Relaxed structures: R-3m Ti5Al2C3(0001) on P63/mmc BN(0001)

9 cells of Ti5Al2C3(0001) on 13 of BN(0001), with [2-1-10] along [7-5-20]; the film is strained by −1.8% and −1.8% in the plane and +1.0% along its normal. The learned potential PET-MAD placed the film on the substrate, for up to three pairs of terminations. DFT then relaxed up to 6 Å on each side of the interface, with the rest of the substrate held and the rest of the film rigid, and the same atoms of each slab alone.

The strained slab of R-3m Ti5Al2C3(0001) alone (18 Al, 27 C and 45 Ti atoms), relaxed in r2SCAN+rVV10:
90
Lattice="-2.5023 8.6682 0 -6.2557 -6.5011 0 0 0 28" pbc="T T F"
Al -5.421 -2.166 7.033
Al -3.335 0.002 7.033
Al -6.255 0.725 7.033
Al -1.25 2.169 7.033
Al -4.17 2.891 7.033
Al -7.09 3.613 7.034
Al -2.084 5.059 7.034
Al -5.005 5.781 7.033
Al -2.918 7.948 7.033
Ti -6.258 -5.542 9.288
Ti -4.172 -3.375 9.288
Ti -7.091 -2.653 9.288
Ti -2.087 -1.208 9.288
Ti -5.006 -0.486 9.288
Ti -7.926 0.236 9.288
Ti -2.921 1.681 9.288
Ti -5.84 2.403 9.288
Ti -3.755 4.571 9.288
C -5.841 -3.857 10.395
C -3.755 -1.69 10.395
C -6.675 -0.968 10.395
C -1.67 0.477 10.395
C -4.589 1.199 10.395
C -7.509 1.922 10.395
C -2.504 3.367 10.395
C -5.423 4.089 10.395
C -3.338 6.256 10.395
Ti -5.423 -2.17 11.683
Ti -3.338 -0.003 11.683
Ti -6.257 0.719 11.683
Ti -1.253 2.164 11.683
Ti -4.172 2.886 11.683
Ti -7.091 3.609 11.683
Ti -2.087 5.053 11.683
Ti -5.006 5.776 11.683
Ti -2.921 7.943 11.684
C -6.257 -5.538 12.982
C -4.171 -3.372 12.982
C -7.091 -2.649 12.982
C -2.086 -1.204 12.982
C -5.006 -0.482 12.982
C -7.925 0.24 12.982
C -2.92 1.685 12.982
C -5.84 2.407 12.982
C -3.754 4.574 12.982
Ti -5.84 -3.853 14.083
Ti -3.755 -1.686 14.083
Ti -6.674 -0.964 14.083
Ti -1.669 0.481 14.083
Ti -4.589 1.203 14.083
Ti -7.508 1.925 14.083
Ti -2.504 3.37 14.083
Ti -5.423 4.093 14.083
Ti -3.338 6.26 14.083
Al -5.422 -2.167 16.379
Al -3.337 0 16.379
Al -6.257 0.722 16.379
Al -1.252 2.167 16.379
Al -4.171 2.889 16.379
Al -7.091 3.611 16.379
Al -2.086 5.056 16.379
Al -5.005 5.779 16.379
Al -2.92 7.946 16.379
Ti -5.839 -3.854 18.648
Ti -3.754 -1.687 18.648
Ti -6.673 -0.964 18.648
Ti -1.669 0.48 18.648
Ti -4.588 1.203 18.648
Ti -7.507 1.925 18.648
Ti -2.503 3.37 18.648
Ti -5.422 4.092 18.648
Ti -3.337 6.259 18.648
C -6.257 -5.54 19.805
C -4.171 -3.373 19.805
C -7.091 -2.651 19.805
C -2.086 -1.206 19.805
C -5.005 -0.484 19.805
C -7.925 0.239 19.805
C -2.92 1.683 19.805
C -5.84 2.406 19.805
C -3.754 4.573 19.805
Ti -5.423 -2.17 20.979
Ti -3.338 -0.003 20.979
Ti -6.257 0.719 20.979
Ti -1.253 2.164 20.979
Ti -4.172 2.886 20.979
Ti -7.091 3.609 20.979
Ti -2.087 5.053 20.979
Ti -5.006 5.776 20.979
Ti -2.921 7.943 20.979
